Relaxed structures: F-43m YNiSb(110) on F-43m YPtSb(110)

1 cell of YNiSb(110) on 1 of YPtSb(110), with [1-10] along [1-10]; the film is strained by +4.0% and +4.0% in the plane and −2.4% along its normal. The learned potential PET-MAD placed the film on the substrate, for up to three pairs of terminations. DFT then relaxed up to 6 Å on each side of the interface, with the rest of the substrate held and the rest of the film rigid, and the same atoms of each slab alone.

The interface (10 Ni, 10 Pt, 20 Sb and 20 Y atoms), relaxed in r2SCAN+rVV10:
60
Lattice="4.6425 0 0 0 6.5655 0 0 0 56" pbc="T T F"
Sb 2.32 6.561 6.585
Y 2.323 3.272 6.685
Pt 0.002 4.957 6.88
Y 0 0.022 9.009
Pt 2.319 1.679 8.989
Sb 4.642 3.266 9.015
Sb 2.321 0 11.327
Y 2.321 3.283 11.327
Pt 0 4.924 11.327
Y 0 0 13.648
Pt 2.321 1.641 13.648
Sb 0 3.283 13.648
Sb 2.321 0 15.969
Y 2.321 3.283 15.969
Pt 0 4.924 15.969
Y 0 0 18.291
Pt 2.321 1.641 18.291
Sb 0 3.283 18.291
Sb 2.321 0 20.612
Y 2.321 3.283 20.612
Pt 0 4.924 20.612
Y 0 0 22.933
Pt 2.321 1.641 22.933
Sb 0 3.283 22.933
Y 2.322 3.288 25.247
Pt 0 4.928 25.249
Sb 2.322 6.564 25.245
Pt 2.322 1.633 27.535
Sb 0.001 3.305 27.585
Y 0.001 6.547 27.581
Y 2.323 3.31 29.821
Ni 0.001 4.881 29.783
Sb 2.323 6.516 29.823
Y 0.002 0.003 31.976
Ni 2.323 1.588 31.972
Sb 0.003 3.258 31.97
Y 2.324 3.285 34.142
Ni 0.004 4.873 34.141
Sb 2.324 6.543 34.144
Ni 2.325 1.594 36.312
Sb 0.003 3.256 36.312
Y 0.002 6.565 36.313
Y 2.324 3.282 38.491
Ni 0.003 4.877 38.491
Sb 2.324 6.538 38.49
Ni 2.325 1.594 40.67
Sb 0.003 3.256 40.669
Y 0.002 6.565 40.67
Y 2.324 3.282 42.849
Ni 0.003 4.877 42.848
Sb 2.324 6.538 42.848
Ni 2.325 1.594 45.027
Sb 0.003 3.256 45.027
Y 0.002 6.565 45.028
Y 2.326 3.299 47.204
Ni 0.004 4.903 47.219
Sb 2.322 6.529 47.224
Ni 2.325 1.668 49.193
Sb 0.004 3.185 49.437
Y 0.002 6.556 49.36

The strained slab of F-43m YNiSb(110) alone (10 Ni, 10 Sb and 10 Y atoms), relaxed in r2SCAN+rVV10:
30
Lattice="4.6425 0 0 0 6.5655 0 0 0 33.6" pbc="T T F"
Sb 2.326 6.473 6.969
Y 2.326 3.281 7.053
Ni 0.005 4.907 7.244
Y 0.005 0.028 9.178
Ni 2.326 1.679 9.178
Sb 0.005 3.242 9.168
Y 2.326 3.304 11.352
Ni 0.005 4.866 11.365
Sb 2.326 6.551 11.356
Y 0.004 0.004 13.524
Ni 2.327 1.599 13.523
Sb 0.005 3.26 13.523
Y 2.326 3.286 15.702
Ni 0.005 4.881 15.702
Sb 2.326 6.543 15.701
Y 0.004 0.004 17.881
Ni 2.327 1.599 17.881
Sb 0.005 3.26 17.88
Y 2.326 3.286 20.06
Ni 0.005 4.881 20.059
Sb 2.326 6.543 20.059
Y 0.004 0.004 22.239
Ni 2.327 1.599 22.238
Sb 0.005 3.26 22.238
Y 2.328 3.303 24.415
Ni 0.006 4.907 24.43
Sb 2.324 6.534 24.435
Ni 2.327 1.673 26.404
Sb 0.007 3.189 26.648
Y 0.004 6.561 26.571
